Relaxed structures from a DFT study of the reaction SiH4 → SiH3* + H* (dissociative adsorption) on bare Rh(111)

They can include metastable forms and reference structures, such as a clean host or a free molecule. Learned potentials proposed many of the starting structures, and made any amorphous part.

A slab (H4Rh64Si, net moment 0.9 μB), relaxed in r2SCAN+rVV10 with the first 32 atoms held:
69
Lattice="10.7142 0 0 -5.3571 9.2788 0 0 0 25" pbc="T T F"
Rh 0 1.546 6
Rh 2.679 1.546 6
Rh 5.357 1.546 6
Rh 8.036 1.546 6
Rh -1.339 3.866 6
Rh 1.339 3.866 6
Rh 4.018 3.866 6
Rh 6.696 3.866 6
Rh -2.679 6.186 6
Rh 0 6.186 6
Rh 2.679 6.186 6
Rh 5.357 6.186 6
Rh -4.018 8.506 6
Rh -1.339 8.506 6
Rh 1.339 8.506 6
Rh 4.018 8.506 6
Rh 1.339 0.773 8.187
Rh 4.018 0.773 8.187
Rh 6.696 0.773 8.187
Rh 9.375 0.773 8.187
Rh 0 3.093 8.187
Rh 2.679 3.093 8.187
Rh 5.357 3.093 8.187
Rh 8.036 3.093 8.187
Rh -1.339 5.413 8.187
Rh 1.339 5.413 8.187
Rh 4.018 5.413 8.187
Rh 6.696 5.413 8.187
Rh -2.679 7.732 8.187
Rh 0 7.732 8.187
Rh 2.679 7.732 8.187
Rh 5.357 7.732 8.187
Rh 0.011 -0.001 10.34
Rh 8.025 -0.001 10.34
Rh -1.339 2.319 10.342
Rh 1.335 2.322 10.336
Rh 6.7 2.322 10.336
Rh -2.679 4.64 10.342
Rh 0 4.64 10.343
Rh 2.684 4.631 10.34
Rh 5.351 4.63 10.34
Rh -4.013 6.969 10.34
Rh -1.339 6.955 10.336
Rh 1.335 6.968 10.34
Rh 4.018 6.959 10.334
Rh 2.69 0.006 10.355
Rh 5.346 0.006 10.355
Rh 4.018 2.307 10.355
Rh -0.027 1.537 12.523
Rh 8.063 1.537 12.523
Rh -1.339 3.866 12.485
Rh 1.334 3.895 12.523
Rh 4.018 3.905 12.5
Rh 6.701 3.895 12.523
Rh -2.7 6.167 12.524
Rh 0.022 6.167 12.524
Rh 2.677 6.185 12.491
Rh 5.358 6.185 12.491
Rh -4.052 8.486 12.5
Rh 1.373 8.486 12.5
Rh 4.018 8.507 12.491
Rh 2.655 1.56 12.615
Rh 5.381 1.56 12.615
Rh -1.339 8.477 12.615
H 1.353 2.311 13.546
H 6.682 2.312 13.546
H -1.341 6.975 13.547
Si 4.018 0.773 14.265
H 4.018 0.772 15.755

A slab (H4Rh64Si, net moment 1 μB), relaxed in r2SCAN+rVV10 with the first 32 atoms held:
69
Lattice="10.7142 0 0 -5.3571 9.2788 0 0 0 25" pbc="T T F"
Rh 0 1.546 6
Rh 2.679 1.546 6
Rh 5.357 1.546 6
Rh 8.036 1.546 6
Rh -1.339 3.866 6
Rh 1.339 3.866 6
Rh 4.018 3.866 6
Rh 6.696 3.866 6
Rh -2.679 6.186 6
Rh 0 6.186 6
Rh 2.679 6.186 6
Rh 5.357 6.186 6
Rh -4.018 8.506 6
Rh -1.339 8.506 6
Rh 1.339 8.506 6
Rh 4.018 8.506 6
Rh 1.339 0.773 8.187
Rh 4.018 0.773 8.187
Rh 6.696 0.773 8.187
Rh 9.375 0.773 8.187
Rh 0 3.093 8.187
Rh 2.679 3.093 8.187
Rh 5.357 3.093 8.187
Rh 8.036 3.093 8.187
Rh -1.339 5.413 8.187
Rh 1.339 5.413 8.187
Rh 4.018 5.413 8.187
Rh 6.696 5.413 8.187
Rh -2.679 7.732 8.187
Rh 0 7.732 8.187
Rh 2.679 7.732 8.187
Rh 5.357 7.732 8.187
Rh 0.008 0.006 10.345
Rh 2.671 0.006 10.345
Rh 5.354 0.002 10.344
Rh 8.039 0.002 10.344
Rh -1.33 2.323 10.345
Rh 4.009 2.323 10.345
Rh 6.696 2.314 10.341
Rh -2.669 4.634 10.34
Rh 0.002 4.629 10.345
Rh 2.677 4.63 10.346
Rh 5.347 4.633 10.34
Rh -4.018 6.97 10.34
Rh -1.334 6.962 10.342
Rh 1.339 6.955 10.344
Rh 4.013 6.962 10.342
Rh 1.339 2.32 10.369
Rh 5.39 1.558 12.521
Rh 8.003 1.557 12.521
Rh -1.372 3.885 12.499
Rh 4.05 3.885 12.499
Rh 6.696 3.872 12.492
Rh -2.683 6.183 12.491
Rh -0.026 6.209 12.522
Rh 2.704 6.209 12.521
Rh 5.362 6.183 12.492
Rh -4.018 8.467 12.5
Rh -1.332 8.472 12.522
Rh 1.339 8.506 12.502
Rh 4.011 8.472 12.522
Rh -0.037 1.525 12.597
Rh 2.716 1.525 12.597
Rh 1.339 3.909 12.599
H 4.012 0.777 13.548
H 9.381 0.777 13.549
H 1.339 5.404 13.55
Si 1.34 2.319 14.228
H 1.34 2.317 15.72
